Relaxed crystal structures

Rb3InS3 (C2/m), relaxed in r2SCAN+rVV10:
{"group": "C2/m", "cell": {"a": 8.956, "b": 13.479, "c": 7.863, "beta": 101.34}, "sites": [["Rb", "4g", 0, 0.1769, 0], ["Rb", "4h", 0, 0.2463, 0.5], ["Rb", "4i", 0.3885, 0, 0.1456], ["In", "4i", 0.1762, 0, 0.6488], ["S", "4i", 0.1013, 0, 0.3215], ["S", "8j", 0.1989, 0.351, 0.2228]]}

Cu2InS3 (Cc), relaxed in r2SCAN+rVV10:
{"group": "Cc", "cell": {"a": 6.616, "b": 11.441, "c": 6.567, "beta": 109.29}, "sites": [["In", "4a", 0.381, 0.0922, 0.111], ["Cu", "4a", 0.3963, 0.4193, 0.1228], ["Cu", "4a", 0.3834, 0.2541, 0.6213], ["S", "4a", -0.0127, 0.0837, 0.9849], ["S", "4a", 1.0272, 0.4071, 1.012], ["S", "4a", 0.5229, 0.266, 0.9852]]}

CdIn2S4 (I-4), relaxed in r2SCAN+rVV10:
{"group": "I-4", "cell": {"a": 5.671, "c": 11.093}, "sites": [["Cd", "2a", 0, 0, 0], ["In", "2b", 0, 0, 0.5], ["In", "2c", 0, 0.5, 0.25], ["S", "8g", 0.2696, 0.2408, 0.135]]}
